Relaxed structures: GaSb/Al0.6875Ga0.3125As0.4375Sb0.5625 on GaSb(001)

Each layer is strained to the substrate's lattice, and an alloy is one quasirandom cell.

A superlattice of the two layers (Al18As12Ga30Sb36), relaxed in r2SCAN:
96
Lattice="8.6394 0 0 0 8.6394 0 0 0 35.6084" pbc="T T T"
Ga 8.612 0.012 0.692
Ga 4.349 0.094 0.744
Ga 8.608 4.307 0.702
Ga 4.353 4.224 0.756
Sb 2.15 0.016 2.225
Sb 2.149 4.301 2.23
Sb 6.493 0.018 2.278
Sb 6.493 4.299 2.29
Ga 2.137 2.157 3.787
Ga 6.504 2.155 3.825
Ga 2.163 6.479 3.751
Ga 6.48 6.481 3.786
Sb 4.312 2.158 5.314
Sb 0.009 6.48 5.309
Sb 4.314 6.48 5.309
Sb 0.009 2.158 5.355
Ga 4.318 4.319 6.849
Ga 0.004 4.329 6.863
Ga 0.004 8.628 6.864
Ga 4.317 8.638 6.851
Sb 2.163 4.322 8.389
Sb 6.478 4.322 8.391
Sb 2.163 8.635 8.39
Sb 6.478 8.635 8.391
Ga 2.161 2.158 9.917
Ga 6.481 2.159 9.929
Ga 2.162 6.479 9.922
Ga 6.479 6.479 9.933
Sb 0.01 2.158 11.46
Sb 4.312 2.158 11.459
Sb 0.009 6.48 11.461
Sb 4.312 6.48 11.457
Ga 0.013 -0.001 13
Ga 0.014 4.319 12.996
Ga 4.307 4.322 12.989
Ga 4.308 8.635 12.993
Sb 6.476 4.322 14.492
Sb 6.476 8.635 14.502
Sb 2.165 4.323 14.556
Sb 2.165 8.635 14.559
Ga 6.465 2.164 16.009
Ga 6.483 6.473 16.026
Ga 2.173 2.16 16.097
Ga 2.162 6.477 16.115
Sb 4.365 2.164 17.611
Sb 8.595 2.163 17.561
Sb 4.367 6.474 17.611
Sb 8.598 6.474 17.609
Al 8.515 0.022 19.126
Al 8.527 4.295 19.143
Al 4.441 4.321 19.179
Al 4.452 8.637 19.159
Sb 2.148 0.018 20.544
As 6.499 0.016 20.588
Sb 2.146 4.301 20.596
As 6.502 4.299 20.592
Ga 6.551 6.476 21.917
Al 6.494 2.158 21.964
Al 2.16 2.134 22.134
Al 2.047 6.504 22.067
As 4.371 2.139 23.369
As 8.6 2.145 23.361
Sb 4.352 6.491 23.429
As 8.58 6.499 23.38
Ga 8.611 4.314 24.679
Ga 8.544 0.014 24.752
Ga 4.34 4.194 24.787
Al 4.443 0.133 24.856
As 6.521 0.055 26.235
Sb 2.13 0.033 26.256
Sb 2.121 4.285 26.255
Sb 6.512 4.291 26.258
Al 6.49 6.607 27.598
Al 6.593 2.057 27.724
Ga 2.153 6.484 27.749
Al 2.017 2.151 27.87
Sb 4.363 2.139 29.218
As 8.565 2.135 29.235
Sb 4.376 6.502 29.215
Sb 8.586 6.495 29.223
Al 8.503 4.201 30.644
Al 8.529 0.111 30.687
Al 4.465 4.316 30.747
Al 4.44 0.004 30.796
Sb 2.129 4.281 32.095
Sb 2.127 0.036 32.153
As 6.522 0.033 32.171
As 6.522 4.284 32.157
Ga 6.588 6.475 33.472
Al 6.495 2.161 33.557
Al 2.013 6.465 33.593
Al 2.158 2.173 33.71
As 4.361 2.165 34.943
Sb 4.342 6.473 34.923
As 8.608 2.166 34.951
As 8.593 6.473 34.968
